Relaxed surfaces of Cs2Zr27N18Bi18 (P3m1)

Miller indices refer to the conventional cell with roughly a = 10.0 Å, c = 17.1 Å. A slab's termination, or an adsorbate's site, needn't be the most stable one. Unless it was free, the lattice is the bulk crystal's, which may come from another functional.

A (0001) slab (18 Bi, 2 Cs, 18 N and 27 Zr atoms), relaxed in r2SCAN with the first 45 atoms held:
65
Lattice="9.9539 0 0 -4.977 8.6203 0 0 0 33.4875" pbc="T T F"
Zr 0 0 14.156
Zr -1.656 2.873 14.158
Zr 1.656 2.873 14.158
Zr 4.977 2.873 14.163
Zr -3.317 5.75 14.158
Zr 0 5.747 14.159
Zr 3.317 5.75 14.158
Zr -1.661 8.618 14.158
Zr 1.661 8.618 14.158
N 1.659 0.958 15.436
N 4.977 0.958 15.436
N 8.295 0.958 15.436
N 0 3.832 15.437
N 3.318 3.831 15.436
N 6.636 3.831 15.436
N -1.659 6.705 15.437
N 1.659 6.705 15.437
N 4.977 6.705 15.436
Zr 0 1.915 16.732
Zr 3.317 1.915 16.732
Zr 6.637 1.915 16.732
Zr -1.659 4.789 16.732
Zr 1.659 4.789 16.732
Zr 4.977 4.79 16.732
Zr -3.318 7.663 16.732
Zr 0 7.662 16.732
Zr 3.318 7.663 16.732
N 0 0 18.029
N 3.317 0 18.028
N 6.637 0 18.028
N -1.659 2.872 18.028
N 1.659 2.872 18.028
N 4.977 2.873 18.027
N -3.319 5.748 18.028
N 0 5.747 18.028
N 3.319 5.748 18.028
Zr 1.656 0.956 19.309
Zr 4.977 0.958 19.304
Zr 8.298 0.956 19.309
Zr 0 3.829 19.304
Zr 3.318 3.831 19.304
Zr 6.636 3.831 19.304
Zr -1.661 6.706 19.304
Zr 1.661 6.706 19.304
Zr 4.977 6.708 19.309
Cs 0 5.747 8.496
Bi 0 1.911 11.647
Bi 3.318 1.916 11.649
Bi 6.636 1.916 11.649
Bi 4.977 4.789 11.649
Bi -3.322 7.665 11.647
Bi 3.322 7.665 11.647
Bi -1.679 4.777 11.697
Bi 1.679 4.777 11.697
Bi 0 7.686 11.697
Bi 0 1.918 21.818
Bi 3.296 1.903 21.766
Bi 6.657 1.903 21.766
Bi -1.656 4.791 21.815
Bi 1.656 4.791 21.815
Bi 4.977 4.814 21.766
Bi -3.316 7.661 21.818
Bi 0 7.659 21.815
Bi 3.316 7.661 21.818
Cs 4.977 2.873 24.974

A (10-11) slab (36 Bi, 4 Cs, 36 N and 54 Zr atoms), relaxed in r2SCAN with the first 43 atoms held:
130
Lattice="9.9539 0 0 4.977 19.1563 0 0 0 30.3183" pbc="T T F"
Zr 1.661 5.195 13.321
Zr 4.977 5.2 13.321
Zr 8.293 5.195 13.321
N 3.319 3.624 13.603
N 6.635 3.624 13.603
N 9.954 3.623 13.603
Bi 3.321 7.877 13.6
Bi 6.633 7.877 13.6
Bi 9.954 7.852 13.58
Zr 1.659 2.035 13.876
Zr 4.977 2.035 13.875
Zr 8.295 2.035 13.876
N 3.318 0.447 14.148
N 6.636 0.447 14.148
N 9.954 0.448 14.148
Bi 4.977 15.35 14.153
Bi 8.284 15.376 14.17
Bi 11.624 15.376 14.17
Zr 6.633 18.031 14.429
Zr 9.954 18.035 14.43
Zr 13.275 18.031 14.429
Zr 3.318 3.901 15.888
Zr 6.636 3.901 15.888
Zr 9.954 3.9 15.891
Bi 4.977 6.561 16.142
N 1.659 2.33 16.17
N 4.977 2.33 16.169
N 8.295 2.33 16.17
Bi 8.288 6.554 16.157
Bi 11.62 6.554 16.157
Zr 3.317 0.742 16.442
Zr 6.637 0.742 16.442
Zr 9.954 0.742 16.442
Bi 6.633 14.059 16.715
Bi 9.954 14.089 16.721
Bi 13.275 14.059 16.715
N 6.636 18.31 16.714
N 9.954 18.31 16.714
N 13.272 18.31 16.714
Cs 9.954 10.115 16.874
Zr 4.977 16.736 16.993
Zr 8.293 16.737 16.996
Zr 11.615 16.737 16.996
Bi 3.329 8.73 5.825
Bi 6.625 8.73 5.825
Bi 9.954 8.675 5.784
Zr 8.297 7.378 8.017
Zr 11.611 7.378 8.017
Zr 4.977 7.407 8.06
N 3.32 6.021 8.53
N 6.634 6.021 8.53
N 9.954 6.013 8.527
Cs 4.977 14.312 8.615
Bi 4.977 18.248 8.603
Bi 8.297 18.191 8.656
Bi 11.61 18.191 8.656
Zr 1.659 4.512 8.97
Zr 4.977 4.517 8.968
Zr 8.295 4.512 8.97
N 3.319 2.954 9.103
N 6.635 2.954 9.103
N 9.954 2.956 9.108
Zr 1.664 1.481 9.382
Zr 4.977 1.474 9.384
Zr 8.29 1.481 9.382
Bi 8.281 9.138 10.354
Bi 11.626 9.138 10.354
Bi 4.977 9.152 10.457
Zr 3.319 6.477 10.831
Zr 6.635 6.477 10.831
Zr 9.954 6.478 10.827
N 1.658 4.889 11.079
N 4.977 4.892 11.079
N 8.296 4.889 11.079
Zr 3.32 3.306 11.402
Zr 6.634 3.306 11.402
Zr 9.954 3.305 11.402
Bi 6.646 16.704 11.452
Bi 9.954 16.68 11.457
Bi 13.262 16.704 11.452
N 1.66 1.707 11.574
N 4.977 1.709 11.575
N 8.294 1.707 11.574
Zr 3.32 0.072 11.887
Zr 6.634 0.072 11.887
Zr 9.954 0.071 11.884
Cs 9.954 12.243 12.202
Zr 1.661 2.695 18.427
Zr 4.977 2.698 18.426
Zr 8.293 2.695 18.427
N 3.318 1.068 18.742
N 6.636 1.068 18.742
N 9.954 1.07 18.741
Bi 3.319 5.243 18.874
Bi 6.635 5.243 18.874
Bi 9.954 5.237 18.883
Zr 6.637 18.632 18.913
Zr 9.954 18.633 18.914
Zr 13.271 18.632 18.913
N 4.977 17.048 19.237
N 8.294 17.049 19.239
N 11.614 17.049 19.239
Zr 6.635 15.462 19.484
Zr 9.954 15.46 19.478
Zr 13.273 15.462 19.484
Bi 8.295 12.777 19.875
Bi 11.613 12.777 19.875
Bi 4.977 12.821 19.96
Zr 3.318 1.3 20.931
Zr 6.636 1.3 20.931
Zr 9.954 1.305 20.929
N 6.639 18.982 21.211
N 9.954 18.979 21.215
N 13.269 18.982 21.211
Zr 4.977 17.432 21.344
Zr 8.296 17.417 21.349
Zr 11.612 17.417 21.349
Bi 4.977 3.748 21.65
Bi 1.661 3.748 21.65
Bi 8.293 3.748 21.65
N 6.636 15.922 21.776
N 9.954 15.907 21.782
N 13.272 15.922 21.776
Zr 8.294 14.525 22.247
Zr 11.614 14.525 22.247
Zr 4.977 14.593 22.328
Cs 4.977 10.179 22.901
Bi 9.954 13.169 24.459
Bi 6.692 13.369 24.577
Bi 13.216 13.369 24.577
